Relaxed structures from a DFT study of the Lu vacancy on Al/Lu-terminated L12 Al3Lu(111)

They can include metastable forms and reference structures, such as a clean host or a free molecule. Learned potentials proposed many of the starting structures, and made any amorphous part.

A slab (45 Al and 14 Lu atoms), relaxed in r2SCAN with the first 24 atoms held:
59
Lattice="8.8245 5.0948 0 -8.8245 5.0948 0 0 0 25" pbc="T T F"
Lu -2.941 1.698 6.5
Al 0 1.698 6.5
Lu 2.942 1.698 6.5
Al -7.354 4.246 6.5
Al -4.412 4.246 6.5
Al -1.471 4.246 6.5
Al 1.471 4.246 6.5
Al 4.412 4.246 6.5
Al 7.354 4.246 6.5
Al -2.941 6.793 6.5
Lu 0 6.793 6.5
Al 2.942 6.793 6.5
Lu 0 0 8.902
Al -4.412 2.547 8.902
Al -1.471 2.547 8.902
Al 1.471 2.547 8.902
Al 4.412 2.547 8.902
Al -5.883 5.095 8.902
Lu -2.942 5.095 8.902
Al 0 5.095 8.902
Lu 2.942 5.095 8.902
Al 5.883 5.095 8.902
Al -1.471 7.642 8.902
Al 1.471 7.642 8.902
Al -1.465 0.851 11.309
Lu -5.88 3.398 11.333
Al -2.942 3.403 11.318
Lu -0.004 3.398 11.333
Al 2.946 3.401 11.309
Al -7.355 5.938 11.309
Al -4.407 5.941 11.318
Al -1.476 5.941 11.318
Al 1.472 5.938 11.309
Al 4.406 5.946 11.309
Lu -2.942 8.487 11.333
Al -0.004 8.495 11.309
Lu 2.922 1.709 13.704
Lu 0.019 6.804 13.704
Lu 5.883 6.771 13.704
Al -0.012 1.725 13.751
Al -7.325 4.242 13.751
Al 1.442 4.242 13.751
Al 4.429 4.222 13.751
Al -4.372 4.269 13.849
Al -1.512 4.269 13.85
Al -2.942 6.746 13.849
Al 2.953 6.82 13.752
Al -1.488 9.317 13.751
Lu 0 0 16.127
Al -4.479 2.592 16.102
Al -1.405 2.593 16.102
Al -5.877 5.014 16.102
Al -0.006 5.016 16.102
Lu 2.942 5.094 16.127
Al -4.339 7.676 16.102
Al -1.542 7.676 16.103
Al 1.404 2.586 16.218
Al 5.883 5.018 16.218
Al 1.536 7.68 16.218

A slab (45 Al and 14 Lu atoms), relaxed in r2SCAN with the first 24 atoms held:
59
Lattice="8.8245 5.0948 0 -8.8245 5.0948 0 0 0 25" pbc="T T F"
Lu -2.941 1.698 6.5
Al 0 1.698 6.5
Lu 2.942 1.698 6.5
Al -7.354 4.246 6.5
Al -4.412 4.246 6.5
Al -1.471 4.246 6.5
Al 1.471 4.246 6.5
Al 4.412 4.246 6.5
Al 7.354 4.246 6.5
Al -2.941 6.793 6.5
Lu 0 6.793 6.5
Al 2.942 6.793 6.5
Lu 0 0 8.902
Al -4.412 2.547 8.902
Al -1.471 2.547 8.902
Al 1.471 2.547 8.902
Al 4.412 2.547 8.902
Al -5.883 5.095 8.902
Lu -2.942 5.095 8.902
Al 0 5.095 8.902
Lu 2.942 5.095 8.902
Al 5.883 5.095 8.902
Al -1.471 7.642 8.902
Al 1.471 7.642 8.902
Al -1.486 0.884 11.27
Lu 0.005 3.389 11.313
Al 2.929 3.36 11.292
Al -4.418 5.924 11.335
Al -1.465 5.924 11.335
Al 4.428 5.979 11.27
Al 0.013 8.455 11.292
Lu 2.936 8.484 11.313
Al -2.942 3.409 11.353
Al -7.355 5.933 11.367
Al 1.472 5.933 11.367
Lu -2.942 8.483 11.359
Al 4.173 4.409 13.489
Al 7.593 4.409 13.489
Al -2.942 6.512 13.712
Al 0.038 1.746 13.784
Lu 2.994 1.765 13.84
Al -4.462 4.205 13.767
Al -1.421 4.205 13.767
Al -7.298 4.258 13.769
Al 1.415 4.258 13.769
Lu 5.883 6.741 13.783
Al 2.903 6.841 13.784
Lu -0.054 6.859 13.841
Al 5.883 3.591 15.304
Al -2.94 4.838 15.995
Lu 3.098 4.976 16.123
Lu -0.157 10.07 16.123
Al 1.329 2.53 16.208
Al -1.337 2.575 16.184
Al -5.898 4.946 16.167
Al 0.016 4.944 16.168
Al 1.614 7.626 16.209
Al 4.279 7.671 16.184
Al 5.883 5.72 16.954

A slab (45 Al and 14 Lu atoms), relaxed in r2SCAN with the first 24 atoms held:
59
Lattice="8.8245 5.0948 0 -8.8245 5.0948 0 0 0 25" pbc="T T F"
Lu -2.941 1.698 6.5
Al 0 1.698 6.5
Lu 2.942 1.698 6.5
Al -7.354 4.246 6.5
Al -4.412 4.246 6.5
Al -1.471 4.246 6.5
Al 1.471 4.246 6.5
Al 4.412 4.246 6.5
Al 7.354 4.246 6.5
Al -2.941 6.793 6.5
Lu 0 6.793 6.5
Al 2.942 6.793 6.5
Lu 0 0 8.902
Al -4.412 2.547 8.902
Al -1.471 2.547 8.902
Al 1.471 2.547 8.902
Al 4.412 2.547 8.902
Al -5.883 5.095 8.902
Lu -2.942 5.095 8.902
Al 0 5.095 8.902
Lu 2.942 5.095 8.902
Al 5.883 5.095 8.902
Al -1.471 7.642 8.902
Al 1.471 7.642 8.902
Al -1.448 0.835 11.308
Lu -5.882 3.397 11.319
Al -2.939 3.417 11.309
Lu 0.001 3.387 11.326
Al 2.939 3.411 11.304
Lu 5.879 3.4 11.334
Al -7.36 5.932 11.304
Al -4.394 5.936 11.324
Al -1.464 5.945 11.347
Al 1.457 5.944 11.344
Al 4.395 5.946 11.296
Al -0.005 8.476 11.334
Lu 5.887 6.775 13.636
Lu 2.904 1.724 13.678
Al -7.332 4.242 13.746
Al 4.404 4.253 13.736
Al 2.961 6.817 13.747
Al -0.011 1.709 13.773
Al -4.42 4.245 13.779
Al 1.431 4.24 13.763
Al 7.309 4.225 13.789
Al -1.486 4.252 13.778
Al -2.967 6.753 13.787
Lu 0.012 6.825 13.85
Al -1.45 2.496 16.139
Al -4.35 2.575 16.115
Al -0.044 4.845 16.148
Al -5.805 5.097 16.134
Al -2.93 5.056 16.101
Lu 2.942 5.066 16.148
Al -4.313 7.586 16.125
Al 1.417 2.508 16.228
Al 5.877 5.13 16.194
Al 1.789 7.763 16.158
Lu 0.006 10.1 16.161

A slab (45 Al and 14 Lu atoms), relaxed in r2SCAN with the first 24 atoms held:
59
Lattice="8.8245 5.0948 0 -8.8245 5.0948 0 0 0 25" pbc="T T F"
Lu -2.941 1.698 6.5
Al 0 1.698 6.5
Lu 2.942 1.698 6.5
Al -7.354 4.246 6.5
Al -4.412 4.246 6.5
Al -1.471 4.246 6.5
Al 1.471 4.246 6.5
Al 4.412 4.246 6.5
Al 7.354 4.246 6.5
Al -2.941 6.793 6.5
Lu 0 6.793 6.5
Al 2.942 6.793 6.5
Lu 0 0 8.902
Al -4.412 2.547 8.902
Al -1.471 2.547 8.902
Al 1.471 2.547 8.902
Al 4.412 2.547 8.902
Al -5.883 5.095 8.902
Lu -2.942 5.095 8.902
Al 0 5.095 8.902
Lu 2.942 5.095 8.902
Al 5.883 5.095 8.902
Al -1.471 7.642 8.902
Al 1.471 7.642 8.902
Al -1.455 0.845 11.307
Lu -5.872 3.403 11.324
Al -2.931 3.4 11.316
Lu 0.006 3.396 11.328
Al 2.947 3.412 11.307
Lu 5.886 3.402 11.328
Al -7.369 5.932 11.318
Al 1.47 5.947 11.314
Al 4.394 5.937 11.318
Al -4.404 5.951 11.316
Al 0.003 8.489 11.314
Al -1.483 5.936 11.35
Lu 2.893 1.739 13.69
Lu 5.894 6.731 13.69
Al -0.017 1.717 13.783
Al -7.294 4.245 13.758
Al -1.486 4.234 13.777
Al 4.42 4.221 13.783
Al -4.357 4.277 13.764
Al 1.443 4.27 13.762
Al -2.959 6.785 13.777
Lu 0.053 6.824 13.766
Al 2.971 6.845 13.758
Al -1.463 9.304 13.762
Al -4.359 2.655 16.138
Al -0.196 4.976 16.122
Al -5.763 5.088 16.139
Al -2.99 5.069 16.121
Al -1.671 7.532 16.122
Al -1.497 2.55 16.157
Lu 2.855 5.185 16.164
Al -4.424 7.618 16.158
Lu 0.035 10.069 16.164
Al 1.348 2.587 16.259
Al 5.857 4.969 16.259

A slab (60 Al and 20 Lu atoms), relaxed in r2SCAN with the first 32 atoms held:
80
Lattice="-5.883 10.1897 0 -11.766 0 0 0 0 25" pbc="T T F"
Al -11.766 1.698 6.5
Lu -8.824 1.698 6.5
Al -5.883 1.698 6.5
Lu -2.942 1.698 6.5
Al -13.237 4.246 6.5
Al -10.295 4.246 6.5
Al -7.354 4.246 6.5
Al -4.412 4.246 6.5
Al -14.707 6.793 6.5
Lu -11.766 6.793 6.5
Al -8.825 6.793 6.5
Lu -5.883 6.793 6.5
Al -16.178 9.341 6.5
Al -13.237 9.341 6.5
Al -10.295 9.341 6.5
Al -7.354 9.341 6.5
Al -8.825 0 8.902
Lu -5.883 0 8.902
Al -2.942 0 8.902
Lu 0 0 8.902
Al -10.295 2.547 8.902
Al -7.354 2.547 8.902
Al -4.412 2.547 8.902
Al -1.471 2.547 8.902
Al -11.766 5.095 8.902
Lu -8.824 5.095 8.902
Al -5.883 5.095 8.902
Lu -2.941 5.095 8.902
Al -13.237 7.642 8.902
Al -10.295 7.642 8.902
Al -7.354 7.642 8.902
Al -4.412 7.642 8.902
Al -10.299 0.847 11.327
Al -7.35 0.847 11.327
Al -4.416 0.847 11.327
Al -1.467 0.847 11.327
Lu -11.766 3.397 11.331
Al -8.825 3.401 11.327
Lu -5.883 3.397 11.331
Al -2.942 3.401 11.327
Al -13.241 5.942 11.327
Al -10.291 5.942 11.327
Al -7.358 5.942 11.327
Al -4.408 5.942 11.327
Lu -14.708 8.491 11.331
Al -11.766 8.496 11.327
Lu -8.825 8.491 11.331
Al -5.883 8.496 11.327
Lu -8.824 1.698 13.735
Lu -2.942 1.698 13.735
Lu -11.766 6.793 13.735
Lu -5.883 6.793 13.735
Al -11.766 1.731 13.777
Al -5.883 1.731 13.777
Al -13.209 4.229 13.777
Al -10.323 4.229 13.777
Al -7.326 4.229 13.777
Al -4.44 4.229 13.777
Al -14.708 6.826 13.777
Al -8.825 6.826 13.777
Al -16.15 9.324 13.777
Al -13.265 9.324 13.777
Al -10.267 9.324 13.777
Al -7.382 9.324 13.777
Lu -5.883 0 16.137
Lu 0 0 16.137
Lu -8.824 5.095 16.137
Lu -2.941 5.095 16.137
Al -13.184 2.578 16.242
Al -10.348 2.578 16.242
Al -7.301 2.578 16.242
Al -4.465 2.578 16.242
Al -11.766 5.034 16.242
Al -5.883 5.034 16.242
Al -16.125 7.673 16.242
Al -13.29 7.673 16.242
Al -10.242 7.673 16.242
Al -7.407 7.673 16.242
Al -14.708 10.128 16.242
Al -8.825 10.128 16.242

A slab (60 Al and 19 Lu atoms), relaxed in r2SCAN with the first 32 atoms held:
79
Lattice="-5.883 10.1897 0 -11.766 0 0 0 0 25" pbc="T T F"
Al -11.766 1.698 6.5
Lu -8.824 1.698 6.5
Al -5.883 1.698 6.5
Lu -2.942 1.698 6.5
Al -13.237 4.246 6.5
Al -10.295 4.246 6.5
Al -7.354 4.246 6.5
Al -4.412 4.246 6.5
Al -14.707 6.793 6.5
Lu -11.766 6.793 6.5
Al -8.825 6.793 6.5
Lu -5.883 6.793 6.5
Al -16.178 9.341 6.5
Al -13.237 9.341 6.5
Al -10.295 9.341 6.5
Al -7.354 9.341 6.5
Al -8.825 0 8.902
Lu -5.883 0 8.902
Al -2.942 0 8.902
Lu 0 0 8.902
Al -10.295 2.547 8.902
Al -7.354 2.547 8.902
Al -4.412 2.547 8.902
Al -1.471 2.547 8.902
Al -11.766 5.095 8.902
Lu -8.824 5.095 8.902
Al -5.883 5.095 8.902
Lu -2.941 5.095 8.902
Al -13.237 7.642 8.902
Al -10.295 7.642 8.902
Al -7.354 7.642 8.902
Al -4.412 7.642 8.902
Al -10.305 0.849 11.323
Al -7.344 0.849 11.323
Al -4.413 0.849 11.318
Al -1.47 0.849 11.318
Lu -11.761 3.4 11.338
Al -8.824 3.399 11.322
Lu -5.888 3.4 11.338
Al -2.941 3.397 11.318
Al -13.242 5.936 11.323
Al -10.293 5.943 11.322
Al -7.356 5.943 11.322
Al -4.407 5.936 11.323
Lu -14.708 8.491 11.346
Al -11.762 8.5 11.323
Lu -8.825 8.485 11.338
Al -5.887 8.5 11.323
Lu -8.825 1.683 13.705
Lu -11.78 6.801 13.705
Lu -5.869 6.801 13.705
Al -11.766 1.73 13.77
Al -5.883 1.73 13.77
Lu -2.942 1.698 13.756
Al -13.209 4.23 13.77
Al -4.44 4.23 13.77
Al -14.707 6.823 13.788
Al -16.152 9.325 13.788
Al -13.263 9.325 13.788
Al -10.268 9.324 13.77
Al -7.381 9.324 13.77
Al -10.256 4.268 13.862
Al -7.392 4.268 13.862
Al -8.825 6.748 13.862
Al -10.367 2.588 16.104
Al -7.282 2.589 16.104
Al -11.766 5.012 16.104
Al -5.883 5.013 16.104
Al -10.224 7.684 16.104
Al -7.425 7.683 16.104
Lu -5.877 0.004 16.152
Lu -0.006 0.003 16.152
Lu -2.941 5.088 16.152
Al -13.168 2.587 16.271
Al -4.481 2.587 16.271
Al -16.152 7.657 16.283
Al -13.263 7.657 16.283
Al -8.825 10.111 16.272
Al -14.708 10.16 16.283

A slab (60 Al and 19 Lu atoms), relaxed in r2SCAN with the first 32 atoms held:
79
Lattice="-5.883 10.1897 0 -11.766 0 0 0 0 25" pbc="T T F"
Al -11.766 1.698 6.5
Lu -8.824 1.698 6.5
Al -5.883 1.698 6.5
Lu -2.942 1.698 6.5
Al -13.237 4.246 6.5
Al -10.295 4.246 6.5
Al -7.354 4.246 6.5
Al -4.412 4.246 6.5
Al -14.707 6.793 6.5
Lu -11.766 6.793 6.5
Al -8.825 6.793 6.5
Lu -5.883 6.793 6.5
Al -16.178 9.341 6.5
Al -13.237 9.341 6.5
Al -10.295 9.341 6.5
Al -7.354 9.341 6.5
Al -8.825 0 8.902
Lu -5.883 0 8.902
Al -2.942 0 8.902
Lu 0 0 8.902
Al -10.295 2.547 8.902
Al -7.354 2.547 8.902
Al -4.412 2.547 8.902
Al -1.471 2.547 8.902
Al -11.766 5.095 8.902
Lu -8.824 5.095 8.902
Al -5.883 5.095 8.902
Lu -2.941 5.095 8.902
Al -13.237 7.642 8.902
Al -10.295 7.642 8.902
Al -7.354 7.642 8.902
Al -4.412 7.642 8.902
Al -10.325 0.839 11.319
Al -7.332 0.853 11.306
Al -4.397 0.858 11.35
Lu -11.758 3.401 11.334
Al -8.822 3.406 11.304
Lu -5.885 3.405 11.33
Al -13.26 5.923 11.319
Al -10.286 5.941 11.304
Al -7.36 5.941 11.336
Al -4.406 5.939 11.328
Al -11.752 8.508 11.305
Lu -8.818 8.486 11.33
Al -5.885 8.499 11.328
Al -1.476 0.852 11.353
Al -2.942 3.39 11.353
Lu -14.699 8.496 11.353
Lu -8.822 1.68 13.645
Lu -11.78 6.805 13.644
Al -11.757 1.735 13.796
Al -5.899 1.753 13.779
Al -13.202 4.236 13.796
Al -10.292 4.248 13.795
Al -7.39 4.251 13.8
Al -4.44 4.256 13.776
Al -14.693 6.82 13.789
Al -8.838 6.761 13.8
Lu -5.847 6.814 13.762
Al -16.149 9.341 13.787
Al -10.258 9.301 13.778
Al -7.359 9.311 13.776
Al -13.212 9.355 13.777
Lu -2.946 1.696 13.862
Al -6.132 5.002 16.144
Al -7.559 7.473 16.144
Lu -5.862 0.012 16.172
Al -8.789 0.089 16.239
Al -10.324 2.57 16.153
Al -7.424 2.592 16.165
Al -8.981 5.004 16.198
Al -11.761 5.059 16.152
Lu -3.013 5.15 16.185
Al -13.14 7.627 16.24
Al -10.292 7.559 16.163
Lu -5.872 10.101 16.184
Al -13.114 2.619 16.286
Al -4.591 2.672 16.271
Al -8.806 9.973 16.269

A slab (60 Al and 19 Lu atoms), relaxed in r2SCAN with the first 32 atoms held:
79
Lattice="-5.883 10.1897 0 -11.766 0 0 0 0 25" pbc="T T F"
Al -11.766 1.698 6.5
Lu -8.824 1.698 6.5
Al -5.883 1.698 6.5
Lu -2.942 1.698 6.5
Al -13.237 4.246 6.5
Al -10.295 4.246 6.5
Al -7.354 4.246 6.5
Al -4.412 4.246 6.5
Al -14.707 6.793 6.5
Lu -11.766 6.793 6.5
Al -8.825 6.793 6.5
Lu -5.883 6.793 6.5
Al -16.178 9.341 6.5
Al -13.237 9.341 6.5
Al -10.295 9.341 6.5
Al -7.354 9.341 6.5
Al -8.825 0 8.902
Lu -5.883 0 8.902
Al -2.942 0 8.902
Lu 0 0 8.902
Al -10.295 2.547 8.902
Al -7.354 2.547 8.902
Al -4.412 2.547 8.902
Al -1.471 2.547 8.902
Al -11.766 5.095 8.902
Lu -8.824 5.095 8.902
Al -5.883 5.095 8.902
Lu -2.941 5.095 8.902
Al -13.237 7.642 8.902
Al -10.295 7.642 8.902
Al -7.354 7.642 8.902
Al -4.412 7.642 8.902
Al -10.312 0.843 11.316
Al -7.344 0.849 11.32
Al -1.468 0.841 11.329
Al -4.413 0.853 11.317
Lu -11.766 3.395 11.324
Al -8.825 3.414 11.316
Lu -5.891 3.4 11.329
Al -2.948 3.398 11.317
Al -13.243 5.934 11.305
Al -10.275 5.933 11.32
Al -11.762 8.503 11.308
Lu -8.825 8.488 11.339
Al -7.352 5.944 11.354
Al -4.423 5.944 11.353
Lu -14.707 8.492 11.353
Al -5.891 8.491 11.354
Lu -8.834 1.688 13.672
Lu -2.958 1.719 13.73
Lu -11.781 6.806 13.656
Al -11.771 1.732 13.778
Al -5.898 1.734 13.783
Al -13.223 4.24 13.752
Al -10.319 4.249 13.785
Al -4.451 4.229 13.77
Al -7.373 4.256 13.81
Al -14.691 6.804 13.786
Al -8.848 6.755 13.816
Al -13.269 9.321 13.807
Al -10.285 9.336 13.762
Al -7.404 9.331 13.806
Al -16.171 9.351 13.783
Lu -5.869 6.822 13.852
Al -10.328 2.58 16.146
Al -11.743 5.03 16.115
Al -8.88 5.014 16.12
Al -2.959 0.018 16.233
Al -7.349 2.524 16.169
Al -13.122 2.578 16.225
Al -5.938 4.861 16.163
Lu -2.955 5.069 16.166
Al -10.211 7.574 16.153
Al -15.883 7.756 16.208
Lu -11.738 10.145 16.168
Lu -5.879 10.149 16.181
Al -8.793 0.059 16.279
Al -4.489 2.538 16.255
Al -13.145 7.578 16.284

A slab (60 Al and 19 Lu atoms), relaxed in r2SCAN with the first 32 atoms held:
79
Lattice="-5.883 10.1897 0 -11.766 0 0 0 0 25" pbc="T T F"
Al -11.766 1.698 6.5
Lu -8.824 1.698 6.5
Al -5.883 1.698 6.5
Lu -2.942 1.698 6.5
Al -13.237 4.246 6.5
Al -10.295 4.246 6.5
Al -7.354 4.246 6.5
Al -4.412 4.246 6.5
Al -14.707 6.793 6.5
Lu -11.766 6.793 6.5
Al -8.825 6.793 6.5
Lu -5.883 6.793 6.5
Al -16.178 9.341 6.5
Al -13.237 9.341 6.5
Al -10.295 9.341 6.5
Al -7.354 9.341 6.5
Al -8.825 0 8.902
Lu -5.883 0 8.902
Al -2.942 0 8.902
Lu 0 0 8.902
Al -10.295 2.547 8.902
Al -7.354 2.547 8.902
Al -4.412 2.547 8.902
Al -1.471 2.547 8.902
Al -11.766 5.095 8.902
Lu -8.824 5.095 8.902
Al -5.883 5.095 8.902
Lu -2.941 5.095 8.902
Al -13.237 7.642 8.902
Al -10.295 7.642 8.902
Al -7.354 7.642 8.902
Al -4.412 7.642 8.902
Al -10.321 0.834 11.337
Al -7.328 0.834 11.337
Al -4.399 0.879 11.288
Al -1.484 0.879 11.287
Lu -11.765 3.398 11.32
Al -8.825 3.417 11.319
Lu -5.884 3.398 11.32
Al -2.942 3.387 11.35
Al -10.295 5.934 11.346
Al -7.354 5.934 11.346
Lu -14.708 8.485 11.34
Al -11.777 8.459 11.303
Lu -8.825 8.488 11.339
Al -5.872 8.459 11.303
Al -13.229 5.939 11.358
Al -4.42 5.939 11.358
Al -10.504 9.476 13.512
Al -7.145 9.476 13.512
Lu -8.825 1.712 13.691
Al -11.752 1.742 13.78
Al -5.897 1.742 13.78
Lu -2.942 1.664 13.826
Al -13.21 4.235 13.77
Al -10.334 4.24 13.774
Al -7.315 4.24 13.774
Al -4.439 4.235 13.77
Al -8.825 6.583 13.767
Al -14.708 6.811 13.803
Lu -11.742 6.844 13.836
Lu -5.907 6.844 13.835
Al -16.127 9.332 13.796
Al -13.288 9.332 13.796
Al -8.825 8.762 15.399
Al -8.825 4.659 16.052
Lu -11.609 10.078 16.14
Lu -6.04 10.078 16.14
Al -10.32 2.388 16.185
Al -7.33 2.388 16.185
Al -12.995 2.615 16.242
Al -4.654 2.615 16.242
Al -11.658 4.92 16.178
Al -5.991 4.92 16.178
Lu -2.942 5.042 16.202
Al -16.038 7.679 16.232
Al -13.377 7.679 16.232
Al -14.708 10.156 16.261
Al -2.942 0.778 17.009

A slab (60 Al and 19 Lu atoms), relaxed in r2SCAN with the first 32 atoms held:
79
Lattice="-5.883 10.1897 0 -11.766 0 0 0 0 25" pbc="T T F"
Al -11.766 1.698 6.5
Lu -8.824 1.698 6.5
Al -5.883 1.698 6.5
Lu -2.942 1.698 6.5
Al -13.237 4.246 6.5
Al -10.295 4.246 6.5
Al -7.354 4.246 6.5
Al -4.412 4.246 6.5
Al -14.707 6.793 6.5
Lu -11.766 6.793 6.5
Al -8.825 6.793 6.5
Lu -5.883 6.793 6.5
Al -16.178 9.341 6.5
Al -13.237 9.341 6.5
Al -10.295 9.341 6.5
Al -7.354 9.341 6.5
Al -8.825 0 8.902
Lu -5.883 0 8.902
Al -2.942 0 8.902
Lu 0 0 8.902
Al -10.295 2.547 8.902
Al -7.354 2.547 8.902
Al -4.412 2.547 8.902
Al -1.471 2.547 8.902
Al -11.766 5.095 8.902
Lu -8.824 5.095 8.902
Al -5.883 5.095 8.902
Lu -2.941 5.095 8.902
Al -13.237 7.642 8.902
Al -10.295 7.642 8.902
Al -7.354 7.642 8.902
Al -4.412 7.642 8.902
Al -10.316 0.842 11.315
Al -7.333 0.842 11.315
Lu -11.762 3.393 11.33
Al -8.825 3.404 11.321
Lu -5.887 3.393 11.33
Al -13.241 5.932 11.308
Al -10.289 5.931 11.315
Al -7.36 5.931 11.315
Al -4.408 5.931 11.308
Al -11.758 8.52 11.325
Lu -8.824 8.477 11.328
Al -5.891 8.519 11.325
Al -4.396 0.852 11.356
Al -1.487 0.852 11.356
Al -2.942 3.384 11.362
Lu -14.708 8.489 11.356
Lu -8.825 1.659 13.67
Lu -11.783 6.806 13.667
Lu -5.865 6.805 13.667
Al -11.754 1.706 13.765
Al -5.895 1.706 13.765
Al -10.301 4.236 13.815
Al -7.348 4.236 13.815
Al -13.199 4.255 13.763
Al -4.45 4.255 13.762
Al -8.824 6.725 13.805
Al -14.707 6.806 13.781
Al -16.17 9.327 13.814
Al -13.245 9.328 13.813
Al -10.255 9.309 13.772
Al -7.393 9.309 13.773
Lu -2.941 1.711 13.926
Lu -5.798 0.008 16.188
Lu -0.084 0.009 16.189
Al -10.234 2.586 16.179
Al -7.415 2.585 16.179
Al -12.925 2.772 16.193
Al -4.725 2.771 16.192
Al -8.824 5.022 16.212
Lu -14.708 5.113 16.178
Al -11.645 5.114 16.163
Al -6.004 5.113 16.163
Al -10.211 7.514 16.167
Al -7.436 7.514 16.168
Al -16.168 7.695 16.244
Al -13.246 7.695 16.244
Al -8.824 0.008 16.293
